Relaxed point defects in NSr2FKCl (P3m1)

Each is one defect in a periodic cell, named by the atoms that it adds and removes. Nearby atoms may have rearranged, and its site needn't be the most stable one. Unless it was free, the lattice is the bulk crystal's, which may come from another functional.

K in place of one Cl atom (Cl8F9K10N9Sr18, charge +1, atomic moments summing to 0.6 μB), loosely relaxed in r2SCAN:
54
Lattice="-11.6024 0 0 -5.8012 -10.048 0 -5.8012 3.3493 10.0787" pbc="T T T"
N -15.472 -6.697 0.026
N -11.608 -6.69 -0.001
N -7.741 -6.699 0.004
N -13.496 -3.372 0.044
N -11.611 -0.007 0.02
Sr -9.664 -7.818 1.347
Sr -5.814 -7.816 1.346
Sr -7.736 -4.474 1.347
Sr -5.805 -1.115 1.308
Sr -13.544 -7.827 1.355
Sr -11.588 -4.475 1.386
Sr -3.873 -4.484 1.368
Sr -9.666 -1.11 1.351
Sr -1.922 -1.107 1.369
F -15.343 -9.011 2.901
F -7.884 -9.002 2.888
F -5.818 -5.424 2.889
F -11.607 -8.918 2.992
F -13.463 -5.541 2.963
F -9.737 -5.539 2.974
F -11.603 -2.321 2.966
F -7.749 -2.24 2.987
F -3.869 -2.236 2.997
K -15.412 -6.642 4.203
K -11.633 -0.083 4.226
K -7.824 -6.655 4.3
K -11.62 -6.717 4.548
K -13.562 -3.343 4.544
K -5.817 -3.317 4.518
K -7.706 -0.023 4.507
K -3.906 -0.011 4.521
K -9.662 -3.329 4.552
Cl -13.732 -7.812 6.547
Cl -15.546 -4.612 6.545
Cl -9.596 -7.809 6.571
Cl -11.614 -4.464 6.595
Cl -7.701 -4.549 6.575
Cl -5.816 -1.117 6.613
Cl -13.467 -1.009 6.55
Cl -9.771 -0.955 6.552
K -11.311 2.144 6.842
Sr -21.266 -5.591 8.733
Sr -13.557 -5.595 8.729
Sr -15.463 -2.237 8.738
Sr -11.604 -2.212 8.731
Sr -17.399 1.123 8.748
Sr -17.418 -5.438 8.835
Sr -19.348 -2.24 8.755
Sr -13.661 1.053 8.817
Sr -9.499 1.008 8.91
N -19.325 -6.709 10.034
N -11.599 0.024 10.032
N -9.69 3.328 10.024
N -15.478 -0.002 10.073

K in place of one N atom (Cl9F9K10N8Sr18, charge +2), relaxed in r2SCAN:
54
Lattice="-11.6024 0 0 -5.8012 -10.048 0 -5.8012 3.3493 10.0787" pbc="T T T"
N -5.8 -3.351 0.039
N -15.455 -6.719 0.086
N -11.601 -6.702 0.106
N -7.748 -6.72 0.089
N -13.51 -3.351 0.085
N -9.694 -3.35 0.084
N -7.746 0.021 0.084
N -3.855 0.021 0.089
Sr -5.8 -7.688 1.434
Sr -7.72 -4.459 1.396
Sr -3.881 -4.459 1.399
Sr -9.56 -1.179 1.43
Sr -2.046 -1.182 1.438
Sr -5.8 -1.135 1.397
Sr -13.522 -7.807 1.495
Sr -9.686 -7.804 1.498
Sr -11.601 -4.479 1.493
F -15.504 -8.953 3.001
F -11.603 -8.953 3.043
F -7.7 -8.954 3
F -13.563 -5.569 3.042
F -9.646 -5.569 3.042
F -5.803 -5.554 2.965
F -11.603 -2.195 2.997
F -7.707 -2.244 2.959
F -3.896 -2.245 2.965
K -11.604 -6.694 4.313
K -15.567 -6.674 4.502
K -7.642 -6.673 4.501
K -5.801 -3.35 4.529
K -13.613 -3.279 4.497
K -9.589 -3.278 4.494
K -7.755 -0.097 4.499
K -3.848 -0.093 4.502
K -11.602 -0.004 4.634
Cl -11.597 -4.114 6.43
Cl -15.181 2.066 6.447
Cl -8.025 2.06 6.443
Cl -15.496 -4.452 6.593
Cl -7.702 -4.448 6.59
Cl -5.801 -1.154 6.595
Cl -17.405 -7.776 6.676
Cl -13.573 -1.136 6.675
Cl -9.632 -1.137 6.677
K -11.607 -6.682 7.29
Sr -17.403 -5.568 8.812
Sr -20.957 -5.403 8.824
Sr -13.849 -5.404 8.833
Sr -19.323 -2.239 8.81
Sr -15.481 -2.238 8.809
Sr -11.602 -2.211 8.765
Sr -17.403 0.764 8.821
Sr -13.513 1.103 8.764
Sr -9.689 1.104 8.766

K in place of one N atom (Cl9F9K10N8Sr18, charge +4), loosely relaxed in r2SCAN:
54
Lattice="-11.6024 0 0 -5.8012 -10.048 0 -5.8012 3.3493 10.0787" pbc="T T T"
N -13.62 -10.035 0.014
N -9.583 -10.03 0.011
N -15.497 -6.783 0.007
N -7.708 -6.786 0.013
N -13.479 -3.285 0.012
N -9.723 -3.284 0.011
N -5.802 -3.35 0.086
Sr -7.73 -4.47 1.356
Sr -3.869 -4.469 1.355
Sr -5.793 -1.115 1.357
Sr -13.542 -7.818 1.454
Sr -9.667 -7.818 1.46
Sr -5.797 -7.547 1.517
Sr -11.601 -4.465 1.457
Sr -2.165 -1.25 1.517
Sr -9.44 -1.25 1.519
F -15.569 -8.986 2.891
F -7.633 -8.988 2.895
F -11.606 -2.122 2.895
F -11.604 -8.935 3.001
F -13.536 -5.582 2.999
F -9.67 -5.584 3.002
F -5.801 -5.622 2.958
F -7.767 -2.217 2.954
F -3.832 -2.219 2.957
K -5.801 -3.352 4.274
K -11.604 -6.702 4.545
K -15.436 -6.734 4.595
K -7.769 -6.738 4.595
K -13.491 -3.365 4.598
K -9.717 -3.361 4.592
K -11.6 -0.004 4.586
K -7.748 0.041 4.596
K -3.852 0.043 4.593
Cl -15.663 -4.358 6.443
Cl -7.546 -4.358 6.441
Cl -5.8 -1.342 6.441
Cl -17.402 -7.795 6.642
Cl -13.554 -1.131 6.643
Cl -9.649 -1.13 6.645
Cl -13.432 -7.758 6.79
Cl -9.776 -7.757 6.79
Cl -11.602 -4.591 6.79
Sr -20.729 -5.276 8.522
Sr -14.077 -5.27 8.522
Sr -17.402 0.487 8.525
Sr -11.606 -2.229 8.722
Sr -13.531 1.112 8.717
Sr -9.672 1.114 8.722
Sr -17.407 -5.6 8.779
Sr -19.349 -2.227 8.777
Sr -15.454 -2.225 8.781
K -11.605 -6.701 9.068
N -17.401 -3.349 10.054

K in place of one N atom (Cl9F9K10N8Sr18, charge +3, atomic moments summing to 0.3 μB), loosely relaxed in r2SCAN:
54
Lattice="-11.6024 0 0 -5.8012 -10.048 0 -5.8012 3.3493 10.0787" pbc="T T T"
N -15.474 -6.74 0.08
N -11.597 -6.701 0.084
N -7.729 -6.742 0.084
N -5.798 -3.351 0.078
N -13.506 -3.327 0.082
N -9.698 -3.325 0.082
N -7.771 0.01 0.079
N -3.83 0.011 0.083
Sr -7.726 -4.466 1.393
Sr -3.872 -4.466 1.397
Sr -5.8 -1.127 1.396
Sr -13.517 -7.808 1.512
Sr -9.69 -7.806 1.518
Sr -5.8 -7.659 1.47
Sr -11.602 -4.49 1.513
Sr -9.529 -1.198 1.473
Sr -2.07 -1.198 1.473
F -5.803 -5.594 2.948
F -7.739 -2.231 2.947
F -3.862 -2.23 2.948
F -15.536 -8.97 2.965
F -7.665 -8.976 2.964
F -11.603 -8.927 3.038
F -13.533 -5.587 3.036
F -9.673 -5.586 3.034
F -11.603 -2.154 2.964
K -11.603 -6.7 4.44
K -15.543 -6.68 4.531
K -7.666 -6.682 4.529
K -5.8 -3.352 4.474
K -13.591 -3.298 4.529
K -9.615 -3.297 4.527
K -7.754 -0.076 4.529
K -3.849 -0.072 4.53
K -11.601 -0.002 4.645
Cl -11.599 -4.213 6.494
Cl -15.255 2.108 6.502
Cl -7.954 2.102 6.496
Cl -15.54 -4.426 6.589
Cl -7.663 -4.427 6.587
Cl -5.8 -1.201 6.589
Cl -17.405 -7.775 6.682
Cl -13.572 -1.139 6.681
Cl -9.633 -1.14 6.684
K -11.611 -6.697 7.615
Sr -17.404 -5.587 8.823
Sr -20.876 -5.358 8.787
Sr -13.934 -5.356 8.791
Sr -19.336 -2.234 8.822
Sr -15.466 -2.231 8.822
Sr -11.604 -2.195 8.763
Sr -17.403 0.658 8.789
Sr -13.497 1.09 8.76
Sr -9.702 1.096 8.76

Sr in place of one F atom (Cl9F8K9N9Sr19, charge +1), loosely relaxed in r2SCAN:
54
Lattice="-11.6024 0 0 -5.8012 -10.048 0 -5.8012 3.3493 10.0787" pbc="T T T"
N -13.537 -3.353 0.024
N -5.804 -3.356 0.021
N -3.866 -0.004 0.025
N -15.461 -6.74 0.067
N -11.563 0.014 0.054
N -7.773 0.017 0.05
Sr -15.471 -8.94 1.131
Sr -9.664 -7.818 1.344
Sr -11.602 -4.462 1.343
Sr -7.725 -4.466 1.349
Sr -3.867 -4.444 1.377
Sr -5.793 -1.117 1.37
Sr -1.936 -1.12 1.372
Sr -6.237 -7.551 1.509
Sr -13.101 -7.546 1.507
Sr -9.671 -1.647 1.518
F -11.433 -8.835 2.977
F -7.905 -8.825 2.98
F -9.67 -5.581 3.012
F -13.361 -5.482 2.981
F -5.966 -5.488 2.986
F -11.594 -2.446 2.985
F -7.739 -2.437 2.985
F -3.866 -2.232 2.987
K -13.562 -3.332 4.539
K -5.772 -3.332 4.537
K -3.865 -0.032 4.535
K -11.596 -6.697 4.593
K -7.744 -6.694 4.594
K -15.468 -6.635 4.621
K -9.668 -3.36 4.599
K -11.651 -0.024 4.633
K -7.683 -0.025 4.632
Cl -15.467 -4.446 6.637
Cl -11.65 -4.438 6.597
Cl -7.683 -4.434 6.593
Cl -13.552 -1.127 6.638
Cl -5.777 -1.127 6.635
Cl -3.868 2.172 6.592
Cl -17.438 -7.79 6.681
Cl -13.502 -7.793 6.685
Cl -9.668 -1.158 6.683
Sr -21.263 -5.583 8.435
Sr -17.391 -5.588 8.748
Sr -19.335 -2.217 8.743
Sr -15.467 -2.236 8.698
Sr -11.596 -2.221 8.746
Sr -13.522 1.111 8.743
Sr -9.67 1.118 8.733
Sr -13.543 -5.588 8.754
Sr -17.412 1.108 8.751
N -17.355 -3.323 10.061
N -13.581 -3.321 10.06
N -15.463 -0.06 10.06

Sr in place of one F atom (Cl9F8K9N9Sr19, charge +3), relaxed in r2SCAN:
54
Lattice="-11.6024 0 0 -5.8012 -10.048 0 -5.8012 3.3493 10.0787" pbc="T T T"
N -15.47 -6.837 0.247
N -11.49 0.073 0.243
N -7.85 0.067 0.248
Sr -9.669 -7.819 1.329
Sr -11.603 -4.462 1.333
Sr -7.73 -4.468 1.33
Sr -13.038 -7.535 1.421
Sr -6.302 -7.522 1.43
Sr -3.865 -4.433 1.374
Sr -9.665 -1.686 1.425
Sr -5.771 -1.13 1.375
Sr -1.953 -1.137 1.377
Sr -15.474 -8.931 1.475
F -9.667 -5.582 2.936
F -11.505 -8.836 3.002
F -7.832 -8.835 3.001
F -13.407 -5.558 3.003
F -5.929 -5.551 3.01
F -11.556 -2.361 3.007
F -7.771 -2.361 3.004
F -3.868 -2.233 2.98
K -13.529 -3.354 4.549
K -11.535 -6.66 4.61
K -7.804 -6.66 4.609
K -15.468 -6.54 4.579
K -9.666 -3.43 4.611
K -5.805 -3.351 4.553
K -11.74 -0.078 4.581
K -7.595 -0.079 4.576
K -3.867 0.002 4.555
Cl -17.397 -7.819 6.561
Cl -13.539 -7.82 6.562
Cl -15.466 -4.457 6.622
Cl -13.541 -1.124 6.622
Cl -9.667 -1.112 6.56
Cl -5.796 -1.119 6.626
Cl -11.615 -4.458 6.661
Cl -7.715 -4.458 6.66
Cl -3.865 2.211 6.66
Sr -21.264 -5.582 8.631
Sr -15.468 -2.233 8.645
Sr -17.371 -5.597 8.71
Sr -13.561 -5.597 8.705
Sr -19.337 -2.206 8.706
Sr -11.603 -2.201 8.707
Sr -17.424 1.105 8.715
Sr -13.509 1.102 8.707
Sr -9.667 1.117 8.717
N -17.347 -3.314 9.99
N -13.587 -3.317 9.991
N -15.464 -0.064 9.996
N -15.463 -6.679 10.077
N -19.318 -0.014 10.072
N -11.619 -0.01 10.073

Sr in place of one F atom (Cl9F8K9N9Sr19, charge +2, atomic moments summing to 0.4 μB), loosely relaxed in r2SCAN:
54
Lattice="-11.6024 0 0 -5.8012 -10.048 0 -5.8012 3.3493 10.0787" pbc="T T T"
N -13.532 -3.352 0.023
N -5.806 -3.354 0.022
N -3.865 0.003 0.021
N -15.465 -6.777 0.12
N -11.535 0.036 0.117
N -7.799 0.036 0.116
Sr -15.469 -8.936 1.239
Sr -9.667 -7.825 1.345
Sr -11.606 -4.462 1.342
Sr -7.725 -4.464 1.344
Sr -3.866 -4.454 1.367
Sr -5.79 -1.118 1.365
Sr -1.937 -1.119 1.368
Sr -13.063 -7.537 1.465
Sr -6.272 -7.536 1.471
Sr -9.667 -1.673 1.472
F -11.488 -8.839 2.997
F -7.85 -8.835 2.999
F -9.67 -5.583 2.996
F -13.396 -5.529 2.997
F -5.938 -5.528 3.002
F -11.575 -2.385 3
F -7.756 -2.383 3
F -3.866 -2.234 2.97
K -13.554 -3.339 4.54
K -5.779 -3.336 4.541
K -3.867 -0.024 4.538
K -11.571 -6.681 4.601
K -7.771 -6.679 4.602
K -15.468 -6.618 4.597
K -9.667 -3.39 4.603
K -11.671 -0.04 4.598
K -7.662 -0.042 4.6
Cl -17.425 -7.801 6.632
Cl -13.513 -7.802 6.635
Cl -15.467 -4.46 6.633
Cl -11.639 -4.446 6.623
Cl -7.693 -4.442 6.62
Cl -13.54 -1.12 6.632
Cl -9.668 -1.142 6.632
Cl -5.793 -1.119 6.633
Cl -3.868 2.187 6.622
Sr -21.263 -5.581 8.498
Sr -17.39 -5.596 8.744
Sr -13.545 -5.596 8.746
Sr -19.342 -2.214 8.743
Sr -15.467 -2.233 8.667
Sr -11.592 -2.215 8.743
Sr -17.421 1.113 8.747
Sr -13.514 1.115 8.741
Sr -9.669 1.117 8.725
N -17.339 -3.314 10.039
N -13.595 -3.315 10.041
N -15.465 -0.071 10.038

Sr in place of one Cl atom (Cl8F9K9N9Sr19, charge +1), loosely relaxed in r2SCAN:
54
Lattice="-11.6024 0 0 -5.8012 -10.048 0 -5.8012 3.3493 10.0787" pbc="T T T"
N -13.599 -10.022 0.044
N -9.62 -10.027 0.049
N -7.722 -6.639 0.028
N -3.901 -6.644 0.01
N -13.516 -3.332 0.088
N -9.709 -3.34 0.084
N -11.62 0.023 0.106
Sr -5.814 -1.124 1.212
Sr -3.829 -4.484 1.337
Sr -13.53 -7.806 1.362
Sr -9.705 -7.814 1.356
Sr -5.804 -7.736 1.39
Sr -11.618 -4.475 1.38
Sr -7.809 -4.484 1.353
Sr -9.678 -1.063 1.442
Sr -1.94 -1.06 1.456
F -5.816 -5.371 2.842
F -15.353 -8.935 2.917
F -11.61 -8.877 2.943
F -7.877 -8.935 2.922
F -13.585 -5.568 2.931
F -9.632 -5.567 2.931
F -3.962 -2.254 2.924
F -7.674 -2.246 2.931
F -11.613 -2.387 3.003
K -11.614 -0.041 4.004
K -11.612 -6.653 4.47
K -13.6 -3.418 4.462
K -9.636 -3.423 4.464
K -7.664 0.041 4.47
K -3.956 0.035 4.478
K -15.505 -6.667 4.565
K -7.719 -6.671 4.575
K -5.816 -3.33 4.572
Cl -13.641 -1.194 6.447
Cl -9.576 -1.2 6.433
Cl -13.451 -7.786 6.594
Cl -9.776 -7.784 6.594
Cl -15.45 -4.413 6.625
Cl -11.612 -4.442 6.559
Cl -7.785 -4.411 6.632
Cl -5.816 -1.066 6.63
Sr -11.61 0.602 7.101
Sr -17.413 -5.605 8.683
Sr -11.62 -2.324 8.727
Sr -19.324 -2.229 8.741
Sr -15.509 -2.242 8.742
Sr -21.308 -5.531 8.766
Sr -13.525 -5.512 8.764
Sr -17.41 1.136 8.823
Sr -13.897 1.257 8.856
Sr -9.329 1.256 8.853
N -11.608 0.193 9.477
N -17.421 -3.364 10.034

Sr in place of one Cl atom (Cl8F9K9N9Sr19, charge +3), loosely relaxed in r2SCAN:
54
Lattice="-11.6024 0 0 -5.8012 -10.048 0 -5.8012 3.3493 10.0787" pbc="T T T"
N -11.61 -6.612 0.122
N -13.454 -3.401 0.13
N -9.744 -3.393 0.124
Sr -5.805 -7.816 1.263
Sr -5.799 -1.118 1.267
Sr -13.559 -7.795 1.377
Sr -9.641 -7.786 1.361
Sr -7.753 -4.508 1.369
Sr -3.849 -4.503 1.373
Sr -9.7 -1.111 1.37
Sr -1.897 -1.115 1.367
Sr -11.595 -4.467 1.484
F -15.429 -8.96 2.936
F -11.601 -8.964 2.875
F -7.773 -8.952 2.94
F -5.802 -5.532 2.942
F -7.706 -2.217 2.871
F -3.903 -2.211 2.879
F -13.626 -5.634 2.966
F -9.586 -5.63 2.962
F -11.603 -2.133 2.963
K -15.479 -6.707 4.422
K -7.737 -6.699 4.426
K -11.605 0.005 4.424
K -11.612 -6.718 4.494
K -13.557 -3.34 4.494
K -9.658 -3.333 4.495
K -5.806 -3.282 4.484
K -7.678 -0.037 4.483
K -3.929 -0.034 4.485
Cl -13.599 -7.836 6.515
Cl -9.617 -7.832 6.513
Cl -15.52 -4.514 6.514
Cl -11.608 -4.468 6.536
Cl -7.695 -4.505 6.512
Cl -13.522 -1.057 6.514
Cl -9.687 -1.053 6.511
Cl -5.803 -1.119 6.642
Sr -11.592 2.233 8.236
Sr -21.262 -5.588 8.638
Sr -13.551 -5.597 8.644
Sr -11.591 -2.215 8.64
Sr -17.411 -5.074 8.75
Sr -19.328 -2.228 8.765
Sr -15.48 -2.228 8.767
Sr -9.219 0.849 8.76
Sr -13.981 0.864 8.751
Sr -17.399 1.106 8.768
N -19.184 -6.787 9.711
N -15.626 -6.792 9.707
N -11.602 0.186 9.708
N -21.233 -3.331 10.071
N -13.565 -3.328 10.059
N -17.4 3.309 10.071

Sr in place of one Cl atom (Cl8F9K9N9Sr19, charge -1, atomic moments summing to 0.9 μB), loosely relaxed in r2SCAN:
54
Lattice="-11.6024 0 0 -5.8012 -10.048 0 -5.8012 3.3493 10.0787" pbc="T T T"
N -7.712 -6.659 0.036
N -3.87 -6.66 0.012
N -13.521 -3.34 0.048
N -9.662 -3.322 0.037
N -7.728 0.008 0.023
N -3.863 -0.005 0.033
N -11.613 0.022 0.16
Sr -13.477 -7.807 1.337
Sr -9.687 -7.816 1.346
Sr -5.743 -7.674 1.375
Sr -11.585 -4.459 1.389
Sr -3.859 -4.458 1.353
Sr -7.721 -4.432 1.367
Sr -2.064 -1.155 1.364
Sr -9.548 -1.091 1.377
Sr -5.808 -1.099 1.354
F -15.256 -8.775 2.72
F -8.18 -9.022 2.911
F -5.766 -5.324 2.898
F -11.644 -8.895 2.995
F -13.519 -5.568 2.974
F -9.747 -5.523 2.989
F -11.801 -2.539 2.954
F -7.583 -2.27 2.954
F -3.906 -2.234 3.022
K -11.693 -0.018 3.249
K -11.632 -6.678 4.529
K -15.502 -6.614 4.482
K -7.81 -6.598 4.507
K -13.592 -3.396 4.545
K -9.734 -3.211 4.544
K -7.822 0.008 4.519
K -5.808 -3.325 4.615
K -3.994 0.014 4.58
Sr -11.471 0.695 6.147
Cl -13.553 -7.8 6.622
Cl -9.754 -7.786 6.643
Cl -11.623 -4.466 6.625
Cl -15.437 -4.411 6.647
Cl -7.805 -4.401 6.627
Cl -13.599 -1.155 6.572
Cl -5.825 -1.079 6.658
Cl -9.506 -1.204 6.874
Sr -17.383 -5.645 8.667
Sr -21.273 -5.556 8.798
Sr -13.533 -5.562 8.818
Sr -19.28 -2.249 8.801
Sr -15.473 -2.23 8.777
Sr -11.596 -2.23 8.762
Sr -9.587 1.139 8.842
Sr -17.404 1.151 8.826
Sr -13.602 1.167 8.803
N -11.61 0.025 10.001
N -17.367 -3.344 10.071

Sr in place of one Cl atom (Cl8F9K9N9Sr19, charge +2, atomic moments summing to 0.4 μB), loosely relaxed in r2SCAN:
54
Lattice="-11.6024 0 0 -5.8012 -10.048 0 -5.8012 3.3493 10.0787" pbc="T T T"
N -11.6 -6.615 0.115
N -13.466 -3.39 0.117
N -9.738 -3.391 0.116
Sr -5.801 -1.114 1.229
Sr -5.804 -7.818 1.289
Sr -13.564 -7.801 1.365
Sr -9.64 -7.806 1.364
Sr -7.731 -4.502 1.365
Sr -3.866 -4.505 1.369
Sr -9.697 -1.1 1.367
Sr -1.902 -1.1 1.367
Sr -11.602 -4.464 1.467
F -15.368 -8.989 2.884
F -11.602 -8.973 2.884
F -7.836 -8.989 2.885
F -5.8 -5.465 2.887
F -7.699 -2.213 2.879
F -3.908 -2.209 2.88
F -13.617 -5.631 2.956
F -9.593 -5.626 2.951
F -11.603 -2.143 2.955
K -15.513 -6.723 4.498
K -11.605 -6.711 4.463
K -7.701 -6.72 4.496
K -13.549 -3.345 4.462
K -9.662 -3.344 4.462
K -5.804 -3.298 4.498
K -11.604 0.045 4.498
K -7.692 -0.03 4.499
K -3.913 -0.027 4.5
Cl -13.511 -7.834 6.541
Cl -9.7 -7.831 6.542
Cl -11.606 -4.467 6.526
Cl -15.473 -4.437 6.539
Cl -7.74 -4.435 6.539
Cl -13.563 -1.135 6.538
Cl -9.644 -1.136 6.54
Cl -5.803 -1.119 6.649
Sr -11.596 2.236 8.149
Sr -21.258 -5.59 8.648
Sr -13.551 -5.592 8.647
Sr -17.409 -5.081 8.735
Sr -11.606 -2.217 8.651
Sr -13.964 0.863 8.733
Sr -9.238 0.86 8.733
Sr -19.329 -2.229 8.776
Sr -15.474 -2.228 8.768
Sr -17.402 1.107 8.772
N -19.196 -6.781 9.71
N -15.61 -6.78 9.708
N -11.6 0.166 9.715
N -21.244 -3.335 10.074
N -13.566 -3.335 10.074
N -17.402 3.317 10.075

Sr in place of one N atom (Cl9F9K9N8Sr19, charge +3), relaxed in r2SCAN:
54
Lattice="-11.6024 0 0 -5.8012 -10.048 0 -5.8012 3.3493 10.0787" pbc="T T T"
N -7.792 -6.772 0.032
N -9.758 -3.361 0.031
N -5.853 -3.378 0.039
N -1.982 -3.317 0
N -3.869 -0.063 0.007
Sr -9.766 -7.844 1.39
Sr -11.677 -4.541 1.391
Sr -7.802 -4.506 1.376
Sr -3.948 -4.523 1.361
Sr -5.874 -1.177 1.374
Sr -2.091 -1.21 1.432
Sr -5.917 -7.683 1.466
Sr -9.608 -1.283 1.469
Sr -13.645 -7.899 1.833
F -7.826 -8.959 2.94
F -11.672 -2.306 2.944
F -3.905 -2.25 2.943
F -11.712 -8.957 3.04
F -13.615 -5.672 3.032
F -9.789 -5.654 2.957
F -5.831 -5.63 2.972
F -7.793 -2.239 2.976
F -15.469 -8.951 3.114
K -5.808 -3.356 4.449
K -7.829 -6.782 4.503
K -13.585 -3.372 4.523
K -9.793 -3.398 4.504
K -11.711 -0.066 4.47
K -3.901 -0.031 4.52
K -15.566 -6.72 4.639
K -11.644 -6.723 4.613
K -7.792 -0.084 4.643
Cl -7.762 -4.486 6.358
Cl -11.709 -4.492 6.618
Cl -15.512 -4.444 6.573
Cl -13.612 -1.163 6.615
Cl -5.785 -1.16 6.569
Cl -9.823 -1.134 6.567
Cl -11.694 2.105 6.57
Cl -3.935 2.157 6.615
Cl -7.789 2.196 6.667
Sr -17.07 -5.89 8.585
Sr -7.817 -1.77 8.564
Sr -10.14 -5.86 8.671
Sr -13.699 -5.529 8.723
Sr -15.534 -2.274 8.744
Sr -11.683 -2.266 8.72
Sr -17.431 0.955 8.723
Sr -13.604 1.058 8.724
Sr -9.752 1.07 8.745
Sr -19.39 -4.477 9.121
N -19.479 -6.7 10.07
N -9.757 -3.464 10.068
N -17.499 -3.403 10.055

Sr in place of one N atom (Cl9F9K9N8Sr19, charge +5), loosely relaxed in r2SCAN:
54
Lattice="-11.6024 0 0 -5.8012 -10.048 0 -5.8012 3.3493 10.0787" pbc="T T T"
N -13.522 -3.359 0.026
N -9.687 -3.371 0.029
N -5.798 -3.446 0.057
Sr -5.801 -1.156 1.349
Sr -13.568 -7.894 1.404
Sr -9.623 -7.907 1.408
Sr -11.607 -4.532 1.424
Sr -3.84 -4.459 1.383
Sr -7.753 -4.433 1.395
Sr -9.472 -1.276 1.474
Sr -2.12 -1.274 1.469
Sr -17.407 -7.421 1.995
F -11.6 -2.118 2.842
F -15.614 -8.952 2.925
F -11.605 -9.02 2.946
F -7.609 -8.931 2.945
F -13.599 -5.661 2.935
F -9.614 -5.657 2.92
F -7.796 -2.268 2.901
F -3.797 -2.266 2.893
F -5.806 -5.403 3.114
K -5.791 -3.124 4.359
K -11.604 -6.776 4.475
K -13.489 -3.385 4.544
K -9.729 -3.383 4.54
K -11.611 -0.06 4.626
K -7.759 -0.009 4.594
K -3.847 0.015 4.594
K -15.398 -6.679 4.671
K -7.826 -6.67 4.668
Cl -15.693 -4.278 6.426
Cl -7.51 -4.261 6.41
Cl -17.413 -7.787 6.638
Cl -13.564 -1.192 6.642
Cl -9.649 -1.189 6.639
Cl -5.803 -1.16 6.618
Cl -9.752 -7.812 6.712
Cl -11.601 -4.61 6.672
Cl -7.659 2.217 6.697
Sr -20.547 -5.556 8.346
Sr -14.231 -5.567 8.353
Sr -17.406 0.804 8.63
Sr -15.5 -2.254 8.744
Sr -11.607 -2.141 8.692
Sr -13.527 1.021 8.702
Sr -9.681 1.022 8.69
Sr -17.394 -5.631 8.797
Sr -19.313 -2.253 8.754
Sr -11.58 -5.201 9.449
N -21.462 -3.717 10.058
N -13.321 -3.738 10.067
N -17.399 -3.413 10.055
N -13.564 3.277 10.056
N -9.641 3.27 10.053

Sr in place of one N atom (Cl9F9K9N8Sr19, charge -1, atomic moments summing to 0.8 μB), relaxed in r2SCAN:
54
Lattice="-11.6024 0 0 -5.8012 -10.048 0 -5.8012 3.3493 10.0787" pbc="T T T"
Sr -11.571 -0.009 0.019
Sr -7.734 -4.468 1.278
Sr -3.868 -4.462 1.293
Sr -5.794 -1.119 1.294
Sr -13.565 -7.828 1.35
Sr -9.627 -7.85 1.355
Sr -5.813 -7.478 1.431
Sr -11.616 -4.414 1.356
Sr -9.354 -1.303 1.426
Sr -2.207 -1.27 1.432
F -11.604 -8.962 2.98
F -13.563 -5.568 2.98
F -9.632 -5.557 2.977
F -5.808 -5.527 3.005
F -7.695 -2.26 3.023
F -3.904 -2.248 3.01
F -15.164 -8.741 3.151
F -8.078 -8.738 3.198
F -11.618 -2.65 3.211
K -11.624 -0.013 4.338
K -11.595 -6.694 4.421
K -5.801 -3.347 4.438
K -15.454 -6.639 4.539
K -7.748 -6.628 4.545
K -7.685 -0.002 4.54
K -3.937 -0.024 4.55
K -13.603 -3.4 4.551
K -9.621 -3.398 4.55
Cl -17.4 -7.815 6.536
Cl -13.521 -7.801 6.523
Cl -9.667 -7.816 6.488
Cl -11.608 -4.462 6.496
Cl -15.58 -4.407 6.549
Cl -7.635 -4.408 6.545
Cl -5.806 -1.236 6.537
Cl -9.67 -1.114 6.536
Cl -13.539 -1.122 6.551
Sr -21.069 -5.47 8.545
Sr -17.375 0.849 8.55
Sr -13.748 -5.435 8.572
Sr -17.399 -5.557 8.726
Sr -11.585 -2.266 8.66
Sr -19.319 -2.24 8.724
Sr -15.483 -2.242 8.747
Sr -13.554 1.148 8.655
Sr -9.643 1.13 8.658
N -19.286 -6.696 10.049
N -13.547 -3.301 10.049
N -15.45 -0.023 10.042
N -11.61 0 10.05
N -7.775 -0.03 10.042
N -9.72 3.326 10.042
N -17.402 -3.346 10.06
N -9.644 -3.302 10.052

Sr in place of one N atom (Cl9F9K9N8Sr19, charge +4, atomic moments summing to 0.2 μB), loosely relaxed in r2SCAN:
54
Lattice="-11.6024 0 0 -5.8012 -10.048 0 -5.8012 3.3493 10.0787" pbc="T T T"
N -13.539 -3.391 0.027
N -9.665 -3.389 0.028
N -7.724 -0.078 0.001
N -3.876 -0.076 0.003
N -5.803 -3.447 0.051
Sr -13.559 -7.888 1.424
Sr -9.645 -7.885 1.428
Sr -11.599 -4.544 1.42
Sr -7.762 -4.482 1.385
Sr -3.838 -4.486 1.381
Sr -9.538 -1.252 1.414
Sr -2.062 -1.26 1.417
Sr -5.798 -1.164 1.367
Sr -17.407 -7.545 1.937
F -13.58 -5.652 2.943
F -9.631 -5.654 2.941
F -7.801 -2.264 2.894
F -3.801 -2.26 2.897
F -11.603 -2.192 2.902
F -11.604 -9.025 2.963
F -15.531 -8.886 3.025
F -7.681 -8.874 3.031
F -5.804 -5.498 3.09
K -5.798 -3.188 4.379
K -11.605 -6.786 4.475
K -13.52 -3.363 4.504
K -9.686 -3.36 4.504
K -11.607 -0.058 4.608
K -7.749 -0.019 4.57
K -3.855 -0.015 4.57
K -15.396 -6.68 4.66
K -7.816 -6.677 4.658
Cl -11.6 -4.542 6.507
Cl -15.653 -4.311 6.457
Cl -7.546 -4.307 6.45
Cl -17.407 -7.797 6.644
Cl -13.568 -1.168 6.628
Cl -9.64 -1.167 6.63
Cl -5.801 -1.141 6.629
Cl -7.671 2.195 6.681
Cl -3.935 2.198 6.681
Sr -20.571 -5.649 8.41
Sr -14.224 -5.648 8.417
Sr -11.605 -2.06 8.681
Sr -17.404 0.882 8.703
Sr -13.516 1.027 8.726
Sr -9.687 1.027 8.727
Sr -17.399 -5.635 8.805
Sr -19.31 -2.276 8.755
Sr -15.496 -2.273 8.756
Sr -11.593 -4.964 9.259
N -13.39 -3.654 10.067
N -21.405 -3.645 10.064
N -17.401 -3.43 10.076
